Relaxed structures from a DFT study of these cases:
- RuO4 adsorbed on a full inhibitor layer of trichloro(propyl)silane (bound by Si(nPr)Cl3 + H* → SiC3H7Cl2* + HCl; 2.6 per nm²) on amorphous Si3N4 with 4.3 NH2 and 4.3 NH per nm²
- the reaction [C3H6Cl2Si]H* + RuO4 → [C3H6Cl2Si]ORuO2(OH)* at a full inhibitor layer of trichloro(propyl)silane (bound by Si(nPr)Cl3 + H* → SiC3H7Cl2* + HCl; 2.6 per nm²) on amorphous Si3N4 with 4.3 NH2 and 4.3 NH per nm²
- the reaction RuO4 → RuO4* (in which the surface's Si-N bond parts) at a full inhibitor layer of trichloro(propyl)silane (bound by Si(nPr)Cl3 + H* → SiC3H7Cl2* + HCl; 2.6 per nm²) on amorphous Si3N4 with 4.3 NH2 and 4.3 NH per nm²
- RuO4 adsorbed on a full inhibitor layer of trichloro(propyl)silane (bound by Si(nPr)Cl3 + H* → SiC3H7Cl2* + HCl; 2.6 per nm²), less one molecule per cell, on amorphous Si3N4 with 4.3 NH2 and 4.3 NH per nm²
- the reaction [C3H6Cl2Si]H* + RuO4 → [C3H6Cl2Si]ORuO2(OH)* at a full inhibitor layer of trichloro(propyl)silane (bound by Si(nPr)Cl3 + H* → SiC3H7Cl2* + HCl; 2.6 per nm²), less one molecule per cell, on amorphous Si3N4 with 4.3 NH2 and 4.3 NH per nm²
- the reaction RuO4 → RuO4* (in which the surface's Si-N bond parts) at a full inhibitor layer of trichloro(propyl)silane (bound by Si(nPr)Cl3 + H* → SiC3H7Cl2* + HCl; 2.6 per nm²), less one molecule per cell, on amorphous Si3N4 with 4.3 NH2 and 4.3 NH per nm²

They can include metastable forms and reference structures, such as a clean host or a free molecule. Learned potentials proposed many of the starting structures, and made any amorphous part.

A slab (C9Cl6H46N46O4RuSi34), relaxed in r2SCAN+rVV10 with the first 39 atoms held:
146
Lattice="10.7284 0 0 0.5929 10.8538 0 0 0 27.5" pbc="T T F"
H 2.188 4.547 6
H 5.754 2.33 6.18
H 10.494 4.261 6.169
H 3.997 7.335 6.398
H 6.981 8.052 6.417
H 3.483 2.948 6.589
H 6.258 10.457 6.727
H 5.228 4.859 6.786
Si 1.007 4.577 6.898
H 1.956 8.568 7.009
H 10.335 1.802 7.178
N 3.734 6.919 7.282
Si 5.192 1.868 7.478
N 3.711 2.662 7.536
N 8.811 6.255 7.483
H 2.967 10.382 7.474
N 5.474 0.144 7.553
H 8.732 0.884 7.605
H 11.187 8.916 7.608
N 0.959 6.191 7.706
Si 7.428 7.49 7.714
N 8.138 0.096 7.828
Si 4.791 5.75 7.882
Si 2.231 7.385 7.867
N 10.335 8.554 8.019
N 1.193 3.546 8.275
Si 10.277 6.88 8.401
N 3.258 10.443 8.433
Si 10.619 2.415 8.501
N 6.178 6.616 8.522
Si 6.697 0.455 8.707
N 6.376 2.136 8.839
Si 2.889 3.427 8.774
Si 9.291 9.658 8.783
Si 8.696 4.95 8.914
N 7.897 8.588 8.904
N 9.094 3.269 8.985
N 3.942 4.813 9.137
N 2.371 7.853 9.543
Si 2.272 0.797 9.614
N 0.552 1.149 9.56
Si 3.485 9.255 9.627
Si 7.49 3.033 9.846
N 9.787 5.972 9.794
N 7.271 4.745 9.886
N 3.088 2.265 9.996
N 4.982 8.619 9.995
Si 6.638 8.92 10.043
Si 6.427 6.204 10.227
N 7.103 10.534 10.339
N 9.646 10.55 10.29
Si 3.923 5.087 10.827
N 3.437 10.554 10.801
Si 10.526 0.279 10.88
Si 1.975 7.05 11.09
N 7.022 7.605 11.131
N 5.01 6.28 11.239
N 2.295 5.333 11.261
N 7.76 2.486 11.479
Si 10.021 5.746 11.459
N 0.984 9.676 11.548
Si 8.432 10.334 11.484
Si 3.646 2.451 11.626
N 4.635 3.797 11.645
Si 4.711 7.935 11.627
N 0.395 7.042 11.75
N 10.517 4.119 11.828
N 3.033 7.996 12.117
N 4.739 1.263 12.195
N 10.457 1.348 12.267
Si 9.425 2.784 12.29
Si 10.661 8.575 12.349
N 9.01 8.868 12.288
Si 4.38 10.707 12.259
Si 1.459 4.265 12.404
Si 6.433 1.739 12.538
N 8.697 6.032 12.525
N 2.208 2.69 12.571
H 4.961 4.069 12.567
Si 7.952 7.548 12.559
N 5.242 9.277 12.589
Si 2.158 9.374 12.787
N 7.299 0.304 12.863
Si 1.252 1.398 13.225
H 8.659 5.411 13.328
N 2.921 10.834 13.286
H 5.861 9.217 13.384
H 7.672 0.066 13.77
N 0.878 8.776 13.84
N 9.034 3.224 13.913
N 1.589 4.981 13.95
N 6.242 2.703 13.956
H 6.944 3.44 14.036
H 1.283 5.933 14.096
N 7.302 7.902 14.134
H 9.824 3.628 14.405
H 8.618 2.537 14.53
H 7.821 8.712 14.472
N 0.791 1.78 14.836
H 1.397 4.41 14.761
Cl 4.527 6.912 14.948
H 10.623 1.432 15.147
Cl 4.755 0.397 15.423
H 1.486 1.573 15.543
Si 5.536 2.316 15.463
H 3.288 3.122 15.477
H 4.42 4.434 15.509
Si 6.508 7.183 15.455
Si 0.509 8.821 15.468
Cl 7.252 5.302 15.834
Cl 9.666 10.191 15.811
C 4.197 3.474 15.981
Cl 10.396 7.025 16.072
H 2.393 10.145 16.225
H 2.626 8.436 16.527
C 1.893 9.249 16.613
H 6.354 9.192 16.816
Cl 7.013 2.152 16.908
O 10.017 3.532 16.972
C 6.686 8.166 17.004
H 1.953 4.506 17.182
H 7.763 8.226 17.21
H 3.213 5.714 17.334
C 3.942 3.679 17.474
C 2.879 4.745 17.713
O 1.252 1.821 17.847
H 3.64 2.734 17.937
H 4.874 3.976 17.965
H 4.88 7.529 17.997
C 1.485 9.444 18.076
H 0.787 10.283 18.15
C 5.952 7.586 18.216
Ru 10.584 2.661 18.305
H 6.283 6.558 18.393
H 0.937 8.562 18.426
H 3.275 10.538 18.62
O 9.408 1.549 18.778
H 2.643 4.854 18.773
H 3.339 8.816 19.002
C 2.686 9.69 18.978
H 5.851 9.453 19.314
C 6.179 8.423 19.469
O 10.929 3.7 19.586
H 7.24 8.449 19.727
H 2.378 9.902 20.004
H 5.633 8.019 20.323

A slab (C9Cl6H46N46O4RuSi34), relaxed in r2SCAN+rVV10 with the first 39 atoms held:
146
Lattice="10.7284 0 0 0.5929 10.8538 0 0 0 27.5" pbc="T T F"
H 2.188 4.547 6
H 5.754 2.33 6.18
H 10.494 4.261 6.169
H 3.997 7.335 6.398
H 6.981 8.052 6.417
H 3.483 2.948 6.589
H 6.258 10.457 6.727
H 5.228 4.859 6.786
Si 1.007 4.577 6.898
H 1.956 8.568 7.009
H 10.335 1.802 7.178
N 3.734 6.919 7.282
Si 5.192 1.868 7.478
N 3.711 2.662 7.536
N 8.811 6.255 7.483
H 2.967 10.382 7.474
N 5.474 0.144 7.553
H 8.732 0.884 7.605
H 11.187 8.916 7.608
N 0.959 6.191 7.706
Si 7.428 7.49 7.714
N 8.138 0.096 7.828
Si 4.791 5.75 7.882
Si 2.231 7.385 7.867
N 10.335 8.554 8.019
N 1.193 3.546 8.275
Si 10.277 6.88 8.401
N 3.258 10.443 8.433
Si 10.619 2.415 8.501
N 6.178 6.616 8.522
Si 6.697 0.455 8.707
N 6.376 2.136 8.839
Si 2.889 3.427 8.774
Si 9.291 9.658 8.783
Si 8.696 4.95 8.914
N 7.897 8.588 8.904
N 9.094 3.269 8.985
N 3.942 4.813 9.137
N 2.371 7.853 9.543
Si 2.272 0.798 9.615
N 0.551 1.148 9.56
Si 3.485 9.255 9.628
Si 7.49 3.033 9.848
N 9.785 5.974 9.794
N 7.272 4.746 9.888
N 3.091 2.264 9.995
N 4.985 8.626 9.993
Si 6.64 8.923 10.044
Si 6.428 6.205 10.224
N 7.105 10.535 10.342
N 9.645 10.541 10.297
Si 3.922 5.089 10.825
N 3.436 10.555 10.803
Si 10.524 0.281 10.883
Si 1.973 7.054 11.089
N 7.02 7.608 11.138
N 5.006 6.286 11.217
N 2.296 5.338 11.266
N 7.759 2.489 11.483
Si 10.019 5.748 11.459
Si 8.433 10.334 11.494
Si 3.65 2.455 11.626
N 4.638 3.802 11.647
Si 4.715 7.937 11.623
N 0.978 9.68 11.552
N 0.391 7.047 11.748
N 10.515 4.121 11.824
N 3.035 8.004 12.104
N 4.743 1.267 12.199
N 10.46 1.352 12.269
Si 9.426 2.786 12.293
N 9.001 8.869 12.324
Si 4.382 10.711 12.261
Si 1.456 4.266 12.403
Si 10.659 8.576 12.36
Si 6.438 1.747 12.549
N 8.697 6.034 12.529
N 2.211 2.694 12.566
H 4.951 4.08 12.573
Si 7.941 7.544 12.574
N 5.238 9.276 12.596
Si 2.163 9.378 12.778
N 7.32 0.324 12.868
Si 1.257 1.404 13.225
H 8.657 5.404 13.325
N 2.924 10.837 13.289
H 5.872 9.22 13.379
H 7.591 0.002 13.785
N 0.897 8.766 13.834
N 9.04 3.231 13.917
N 6.243 2.702 13.977
N 1.57 4.968 13.957
H 6.941 3.443 14.063
H 1.242 5.909 14.121
N 7.246 7.849 14.151
H 9.831 3.644 14.401
H 8.635 2.541 14.538
Cl 4.559 6.448 14.502
H 7.819 8.571 14.586
N 0.815 1.8 14.837
H 1.404 4.375 14.76
H 10.643 1.464 15.15
Si 6.337 7.037 15.346
Cl 4.885 0.302 15.407
H 1.507 1.554 15.534
Si 5.593 2.248 15.491
H 3.337 3.037 15.537
Si 0.572 8.815 15.469
H 4.475 4.332 15.691
Cl 9.852 10.293 15.85
Cl 7.293 5.316 15.967
C 4.238 3.342 16.086
Cl 10.353 7.072 16.061
H 2.516 10.039 16.228
H 2.729 8.303 16.378
H 5.215 8.786 16.6
C 2.021 9.121 16.57
Cl 7.103 2.092 16.902
C 5.947 8.015 16.863
H 7.676 9.302 16.897
O 10.066 3.381 17.121
H 2.002 4.361 17.305
H 3.303 5.515 17.52
H 5.422 7.317 17.53
C 3.958 3.452 17.583
C 7.146 8.638 17.582
O 1.274 1.566 17.842
C 2.93 4.544 17.857
H 7.856 7.853 17.858
H 3.608 2.493 17.977
H 4.886 3.684 18.113
C 1.693 9.204 18.063
H 0.972 10.011 18.231
Ru 10.637 2.41 18.38
H 1.196 8.282 18.38
H 6.071 10.251 18.544
H 3.453 10.347 18.599
O 9.444 1.303 18.819
H 3.636 8.606 18.814
C 6.742 9.433 18.816
H 2.684 4.621 18.918
C 2.935 9.438 18.912
H 7.618 9.868 19.301
H 6.226 8.802 19.544
O 0.312 3.359 19.714
H 2.682 9.539 19.969

A slab (C9Cl6H46N46O4RuSi34), relaxed in r2SCAN+rVV10 with the first 39 atoms held:
146
Lattice="10.7284 0 0 0.5929 10.8538 0 0 0 27.5" pbc="T T F"
H 2.188 4.547 6
H 5.754 2.33 6.18
H 10.494 4.261 6.169
H 3.997 7.335 6.398
H 6.981 8.052 6.417
H 3.483 2.948 6.589
H 6.258 10.457 6.727
H 5.228 4.859 6.786
Si 1.007 4.577 6.898
H 1.956 8.568 7.009
H 10.335 1.802 7.178
N 3.734 6.919 7.282
Si 5.192 1.868 7.478
N 3.711 2.662 7.536
N 8.811 6.255 7.483
H 2.967 10.382 7.474
N 5.474 0.144 7.553
H 8.732 0.884 7.605
H 11.187 8.916 7.608
N 0.959 6.191 7.706
Si 7.428 7.49 7.714
N 8.138 0.096 7.828
Si 4.791 5.75 7.882
Si 2.231 7.385 7.867
N 10.335 8.554 8.019
N 1.193 3.546 8.275
Si 10.277 6.88 8.401
N 3.258 10.443 8.433
Si 10.619 2.415 8.501
N 6.178 6.616 8.522
Si 6.697 0.455 8.707
N 6.376 2.136 8.839
Si 2.889 3.427 8.774
Si 9.291 9.658 8.783
Si 8.696 4.95 8.914
N 7.897 8.588 8.904
N 9.094 3.269 8.985
N 3.942 4.813 9.137
N 2.371 7.853 9.543
Si 2.272 0.798 9.615
N 0.552 1.15 9.561
Si 3.485 9.256 9.628
Si 7.491 3.033 9.845
N 9.788 5.971 9.794
N 7.271 4.745 9.886
N 3.089 2.265 9.996
N 4.981 8.62 9.995
Si 6.637 8.921 10.041
Si 6.427 6.205 10.225
N 7.103 10.534 10.338
N 9.648 10.547 10.292
Si 3.924 5.087 10.828
N 3.434 10.555 10.803
Si 10.528 0.278 10.882
Si 1.974 7.051 11.089
N 7.023 7.605 11.129
N 5.01 6.282 11.234
N 2.298 5.334 11.269
N 7.762 2.484 11.476
Si 10.021 5.745 11.459
N 0.982 9.674 11.545
Si 8.433 10.334 11.484
Si 3.647 2.452 11.627
N 4.638 3.797 11.647
Si 4.71 7.936 11.625
N 0.393 7.043 11.747
N 10.516 4.117 11.828
N 3.032 7.996 12.115
N 4.74 1.264 12.199
N 10.462 1.343 12.273
Si 9.429 2.778 12.288
Si 10.659 8.574 12.35
N 9.005 8.868 12.299
Si 4.378 10.708 12.261
Si 1.458 4.265 12.406
Si 6.436 1.74 12.536
N 8.699 6.035 12.526
N 2.211 2.691 12.572
H 4.957 4.074 12.571
Si 7.946 7.547 12.559
N 5.236 9.275 12.592
Si 2.159 9.376 12.78
N 7.31 0.312 12.86
Si 1.254 1.404 13.235
H 8.649 5.41 13.325
N 2.92 10.834 13.293
H 5.86 9.213 13.382
H 7.643 0.038 13.772
N 0.88 8.775 13.834
N 9.034 3.206 13.912
N 6.252 2.703 13.962
H 6.978 3.417 14.043
N 1.578 4.98 13.957
H 1.303 5.944 14.085
N 7.261 7.88 14.127
H 9.816 3.635 14.395
H 8.664 2.491 14.527
H 7.771 8.677 14.507
N 0.814 1.837 14.839
H 1.314 4.421 14.757
Cl 4.536 6.616 14.817
H 10.688 1.459 15.225
Cl 4.909 0.294 15.38
H 3.545 3.466 15.363
Si 6.458 7.072 15.391
H 1.557 1.743 15.521
Si 5.62 2.239 15.474
Si 0.545 8.871 15.465
Cl 7.36 5.254 15.739
Cl 9.69 10.214 15.809
H 2.593 10.058 15.968
Cl 10.464 7.087 16.149
C 4.267 3.279 16.17
H 4.699 4.257 16.406
C 1.986 9.335 16.526
H 2.596 8.424 16.603
Cl 7.146 2.089 16.88
O 9.981 4.027 16.898
H 6.145 9.009 16.86
C 6.505 7.985 16.994
H 3.102 1.747 17.154
H 1.791 3.907 17.219
H 7.568 8.064 17.26
C 3.577 2.702 17.407
H 1.175 10.849 17.831
H 4.663 7.323 17.898
C 1.648 9.866 17.923
C 2.54 3.658 17.976
C 5.734 7.289 18.123
H 4.323 2.465 18.173
H 6.009 6.231 18.164
H 3.001 4.596 18.296
H 3.665 10.556 18.336
H 0.905 9.22 18.401
Ru 9.719 4.253 18.553
H 2.029 3.224 18.838
O 8.174 4.88 18.799
C 2.881 9.961 18.811
H 3.295 8.969 19.003
O 10.857 5.336 19.163
O 9.869 2.77 19.344
C 6.007 7.929 19.477
H 5.765 8.994 19.464
H 7.062 7.83 19.741
H 2.647 10.417 19.775
H 5.418 7.458 20.266

A slab (C9Cl6H46N46Si34), relaxed in r2SCAN+rVV10 with the first 39 atoms held:
141
Lattice="10.7284 0 0 0.5929 10.8538 0 0 0 27.5" pbc="T T F"
H 2.188 4.547 6
H 5.754 2.33 6.18
H 10.494 4.261 6.169
H 3.997 7.335 6.398
H 6.981 8.052 6.417
H 3.483 2.948 6.589
H 6.258 10.457 6.727
H 5.228 4.859 6.786
Si 1.007 4.577 6.898
H 1.956 8.568 7.009
H 10.335 1.802 7.178
N 3.734 6.919 7.282
Si 5.192 1.868 7.478
N 3.711 2.662 7.536
N 8.811 6.255 7.483
H 2.967 10.382 7.474
N 5.474 0.144 7.553
H 8.732 0.884 7.605
H 11.187 8.916 7.608
N 0.959 6.191 7.706
Si 7.428 7.49 7.714
N 8.138 0.096 7.828
Si 4.791 5.75 7.882
Si 2.231 7.385 7.867
N 10.335 8.554 8.019
N 1.193 3.546 8.275
Si 10.277 6.88 8.401
N 3.258 10.443 8.433
Si 10.619 2.415 8.501
N 6.178 6.616 8.522
Si 6.697 0.455 8.707
N 6.376 2.136 8.839
Si 2.889 3.427 8.774
Si 9.291 9.658 8.783
Si 8.696 4.95 8.914
N 7.897 8.588 8.904
N 9.094 3.269 8.985
N 3.942 4.813 9.137
N 2.371 7.853 9.543
Si 2.271 0.797 9.615
N 0.551 1.148 9.56
Si 3.488 9.257 9.629
Si 7.49 3.034 9.843
N 9.789 5.97 9.794
N 7.273 4.745 9.889
N 3.087 2.266 9.998
N 4.982 8.622 10
Si 6.637 8.92 10.043
Si 6.427 6.204 10.222
N 7.103 10.534 10.339
N 9.647 10.548 10.294
Si 3.924 5.088 10.826
N 3.429 10.556 10.805
Si 10.528 0.277 10.88
Si 1.971 7.051 11.087
N 7.028 7.601 11.126
N 5.012 6.281 11.238
N 2.295 5.334 11.262
N 7.759 2.483 11.475
Si 10.019 5.743 11.459
N 0.979 9.672 11.549
Si 8.431 10.34 11.487
Si 3.647 2.452 11.627
N 4.636 3.798 11.646
Si 4.707 7.935 11.622
N 0.39 7.043 11.748
N 10.514 4.116 11.831
N 3.031 7.992 12.118
N 4.739 1.265 12.204
N 10.465 1.343 12.269
Si 9.426 2.774 12.285
N 9 8.872 12.306
Si 4.378 10.707 12.259
Si 1.458 4.266 12.401
Si 10.654 8.574 12.352
Si 6.435 1.749 12.541
N 8.698 6.032 12.529
N 2.211 2.693 12.575
H 4.959 4.075 12.569
Si 7.944 7.545 12.558
N 5.244 9.274 12.589
Si 2.159 9.374 12.778
N 7.33 0.334 12.864
Si 1.255 1.402 13.23
H 8.659 5.414 13.332
N 2.92 10.831 13.295
H 5.802 9.189 13.426
N 0.878 8.77 13.837
H 8.169 10.848 13.781
N 9.029 3.198 13.913
N 1.587 4.988 13.948
N 6.242 2.719 13.964
H 6.982 3.417 14.059
H 1.313 5.952 14.079
N 7.275 7.871 14.137
H 9.83 3.598 14.389
H 8.663 2.467 14.512
H 7.79 8.673 14.5
N 0.805 1.833 14.837
H 1.344 4.428 14.753
Cl 4.561 6.651 14.887
H 10.701 1.397 15.214
H 3.512 3.474 15.271
Cl 4.889 0.307 15.37
Si 6.497 7.091 15.431
H 1.556 1.732 15.51
Si 5.582 2.26 15.467
Si 0.563 8.868 15.471
Cl 7.381 5.275 15.843
Cl 9.708 10.212 15.829
H 2.641 10.029 15.904
C 4.199 3.299 16.111
Cl 10.498 7.093 16.197
H 4.62 4.282 16.345
C 2.023 9.348 16.502
H 2.614 8.429 16.617
H 6.185 9.077 16.822
Cl 7.08 2.131 16.9
H 1.584 3.807 17.019
C 6.575 8.07 16.994
H 3.043 1.762 17.103
H 7.644 8.19 17.215
C 3.457 2.751 17.33
H 0.699 0.101 17.737
C 2.343 3.681 17.795
C 1.719 9.956 17.874
H 2.735 4.673 18.03
H 4.787 7.398 17.995
H 4.166 2.589 18.148
C 5.865 7.425 18.189
H 3.772 10.557 18.241
H 6.184 6.384 18.295
H 0.947 9.37 18.385
H 1.846 3.293 18.686
C 2.961 10.032 18.752
H 3.322 9.031 18.996
H 5.849 9.224 19.402
C 6.145 8.176 19.484
H 7.212 8.15 19.718
H 2.76 10.553 19.691
H 5.605 7.738 20.326

A slab (C9Cl6H46N46O4RuSi34), relaxed in r2SCAN+rVV10 with the first 39 atoms held:
146
Lattice="10.7284 0 0 0.5929 10.8538 0 0 0 27.5" pbc="T T F"
H 2.188 4.547 6
H 5.754 2.33 6.18
H 10.494 4.261 6.169
H 3.997 7.335 6.398
H 6.981 8.052 6.417
H 3.483 2.948 6.589
H 6.258 10.457 6.727
H 5.228 4.859 6.786
Si 1.007 4.577 6.898
H 1.956 8.568 7.009
H 10.335 1.802 7.178
N 3.734 6.919 7.282
Si 5.192 1.868 7.478
N 3.711 2.662 7.536
N 8.811 6.255 7.483
H 2.967 10.382 7.474
N 5.474 0.144 7.553
H 8.732 0.884 7.605
H 11.187 8.916 7.608
N 0.959 6.191 7.706
Si 7.428 7.49 7.714
N 8.138 0.096 7.828
Si 4.791 5.75 7.882
Si 2.231 7.385 7.867
N 10.335 8.554 8.019
N 1.193 3.546 8.275
Si 10.277 6.88 8.401
N 3.258 10.443 8.433
Si 10.619 2.415 8.501
N 6.178 6.616 8.522
Si 6.697 0.455 8.707
N 6.376 2.136 8.839
Si 2.889 3.427 8.774
Si 9.291 9.658 8.783
Si 8.696 4.95 8.914
N 7.897 8.588 8.904
N 9.094 3.269 8.985
N 3.942 4.813 9.137
N 2.371 7.853 9.543
Si 2.27 0.798 9.616
N 0.549 1.147 9.56
Si 3.488 9.258 9.629
Si 7.489 3.033 9.844
N 9.789 5.969 9.794
N 7.274 4.745 9.89
N 3.088 2.265 9.997
N 4.984 8.628 10
Si 6.639 8.921 10.043
Si 6.426 6.204 10.219
N 7.104 10.534 10.34
N 9.646 10.542 10.3
Si 3.922 5.091 10.824
N 3.428 10.557 10.806
Si 10.527 0.278 10.884
Si 1.968 7.055 11.088
N 7.03 7.601 11.126
N 5.008 6.287 11.223
N 2.294 5.339 11.264
N 7.759 2.482 11.477
Si 10.02 5.744 11.459
Si 8.431 10.346 11.494
Si 3.65 2.456 11.626
N 4.639 3.802 11.644
Si 4.705 7.937 11.617
N 0.974 9.674 11.555
N 0.385 7.049 11.748
N 10.513 4.117 11.835
N 3.031 7.997 12.115
N 4.74 1.268 12.207
N 10.469 1.348 12.27
Si 9.426 2.774 12.29
N 8.989 8.876 12.336
Si 4.377 10.711 12.262
Si 1.458 4.269 12.403
Si 10.65 8.577 12.365
N 8.7 6.032 12.532
Si 6.435 1.758 12.551
N 2.216 2.699 12.571
H 4.961 4.078 12.568
Si 7.938 7.539 12.561
N 5.245 9.274 12.591
Si 2.159 9.377 12.779
N 7.359 0.361 12.873
Si 1.259 1.411 13.23
H 8.66 5.404 13.328
N 2.921 10.834 13.298
H 5.798 9.188 13.43
N 0.893 8.761 13.839
H 8.038 10.767 13.772
N 9.018 3.195 13.919
N 1.586 5 13.946
N 6.23 2.727 13.977
H 6.991 3.402 14.087
H 1.316 5.967 14.065
N 7.234 7.821 14.148
H 9.828 3.572 14.4
H 8.66 2.445 14.501
Cl 4.616 6.267 14.559
H 7.826 8.523 14.593
N 0.814 1.874 14.825
H 1.342 4.451 14.758
H 10.739 1.41 15.23
Cl 4.954 0.25 15.342
H 3.482 3.4 15.287
Si 6.372 6.957 15.333
H 1.578 1.833 15.49
Si 5.58 2.231 15.477
Si 0.599 8.858 15.477
Cl 9.856 10.315 15.839
Cl 7.407 5.305 15.998
H 2.645 10.014 16.038
C 4.147 3.19 16.136
Cl 10.411 7.119 16.147
H 4.531 4.163 16.459
H 2.704 8.316 16.489
H 5.22 8.72 16.54
C 2.074 9.216 16.53
H 7.46 9.456 16.638
Cl 7.08 2.117 16.901
C 5.972 7.985 16.868
H 2.991 1.564 16.976
H 1.53 3.638 17.022
C 3.387 2.536 17.293
C 7.14 8.783 17.438
H 8.012 8.155 17.641
C 2.257 3.419 17.809
O 5.215 7.169 17.771
C 1.77 9.579 17.988
H 1.184 10.503 18.015
H 4.082 2.321 18.111
H 2.651 4.371 18.17
H 7.846 6.45 18.273
H 1.139 8.805 18.436
H 6.009 10.346 18.409
H 3.671 10.532 18.393
H 1.724 2.941 18.633
C 6.788 9.623 18.659
H 3.622 8.824 18.829
C 3.038 9.747 18.814
O 5.199 4.529 18.929
H 7.665 10.179 18.992
O 7.546 6.117 19.131
Ru 5.675 6.107 19.257
H 6.436 9.017 19.493
H 2.81 10.019 19.846
O 5.248 7.027 20.596

A slab (C6Cl4H40N46O4RuSi33), relaxed in r2SCAN+rVV10 with the first 39 atoms held:
134
Lattice="10.7284 0 0 0.5929 10.8538 0 0 0 27.5" pbc="T T F"
H 2.188 4.547 6
H 5.754 2.33 6.18
H 10.494 4.261 6.169
H 3.997 7.335 6.398
H 6.981 8.052 6.417
H 3.483 2.948 6.589
H 6.258 10.457 6.727
H 5.228 4.859 6.786
Si 1.007 4.577 6.898
H 1.956 8.568 7.009
H 10.335 1.802 7.178
N 3.734 6.919 7.282
Si 5.192 1.868 7.478
N 3.711 2.662 7.536
N 8.811 6.255 7.483
H 2.967 10.382 7.474
N 5.474 0.144 7.553
H 8.732 0.884 7.605
H 11.187 8.916 7.608
N 0.959 6.191 7.706
Si 7.428 7.49 7.714
N 8.138 0.096 7.828
Si 4.791 5.75 7.882
Si 2.231 7.385 7.867
N 10.335 8.554 8.019
N 1.193 3.546 8.275
Si 10.277 6.88 8.401
N 3.258 10.443 8.433
Si 10.619 2.415 8.501
N 6.178 6.616 8.522
Si 6.697 0.455 8.707
N 6.376 2.136 8.839
Si 2.889 3.427 8.774
Si 9.291 9.658 8.783
Si 8.696 4.95 8.914
N 7.897 8.588 8.904
N 9.094 3.269 8.985
N 3.942 4.813 9.137
N 2.371 7.853 9.543
Si 2.266 0.801 9.614
N 0.547 1.143 9.556
Si 3.479 9.261 9.634
Si 7.493 3.031 9.84
N 9.793 5.969 9.786
N 7.271 4.743 9.886
N 3.077 2.27 10.007
N 4.981 8.645 10.03
Si 6.645 8.916 10.042
Si 6.423 6.201 10.219
N 7.102 10.531 10.339
N 9.648 10.53 10.303
Si 3.923 5.081 10.828
N 3.419 10.561 10.806
Si 10.532 0.266 10.887
Si 1.97 7.051 11.105
N 7.028 7.592 11.104
N 5.001 6.287 11.217
N 2.302 5.331 11.292
Si 10.02 5.746 11.447
N 7.773 2.473 11.463
Si 8.429 10.339 11.497
Si 3.653 2.453 11.636
N 4.653 3.79 11.63
Si 4.709 7.934 11.636
N 0.971 9.659 11.567
N 10.508 4.113 11.799
N 11.111 7.046 11.751
N 4.733 1.258 12.232
N 3.03 7.984 12.151
N 10.492 1.346 12.262
Si 9.437 2.759 12.28
N 8.961 8.857 12.327
Si 4.371 10.698 12.26
Si 1.424 4.25 12.398
Si 10.627 8.571 12.374
Si 6.445 1.752 12.539
H 4.998 4.067 12.546
N 8.716 6.03 12.521
N 2.228 2.712 12.601
Si 7.905 7.516 12.559
N 5.272 9.266 12.629
Si 2.136 9.363 12.815
N 7.391 0.378 12.872
H 8.543 5.309 13.212
Si 1.277 1.408 13.265
N 2.925 10.814 13.307
H 5.273 9.097 13.631
H 7.966 10.726 13.745
N 6.252 2.769 13.926
N 9.04 3.236 13.902
N 0.85 8.772 13.862
H 7.068 3.382 14.028
N 1.274 4.848 14.012
O 4.459 5.782 14.079
N 7.068 7.532 14.081
H 0.814 5.741 14.154
H 9.821 3.736 14.32
H 8.776 2.495 14.541
H 6.996 8.447 14.513
H 2.105 4.826 14.59
H 7.537 6.939 14.759
N 0.899 1.778 14.885
H 0.899 2.758 15.135
H 0.14 1.29 15.341
O 4.422 8.317 15.276
H 3.739 3.845 15.389
H 3.241 2.179 15.523
Si 5.629 2.321 15.452
Ru 4.536 6.644 15.534
Si 11.169 8.907 15.483
Cl 5.512 0.247 15.645
Cl 9.628 10.294 15.746
C 3.947 2.916 15.927
H 2.465 10.1 16.013
Cl 10.302 7.134 16.135
O 3.16 6.214 16.42
O 5.893 6.233 16.451
C 1.841 9.396 16.581
H 2.441 8.488 16.721
Cl 7.026 2.952 16.838
H 1.817 4.129 17.237
C 3.712 3.09 17.432
H 1.667 2.387 17.494
H 0.347 0.07 17.806
C 2.239 3.274 17.772
H 4.293 3.944 17.794
C 1.491 9.989 17.946
H 4.104 2.219 17.968
H 2.835 0.058 18.238
H 0.818 9.316 18.489
H 2.1 3.449 18.841
C 2.743 10.249 18.774
H 3.277 9.317 18.975
H 2.504 10.713 19.733
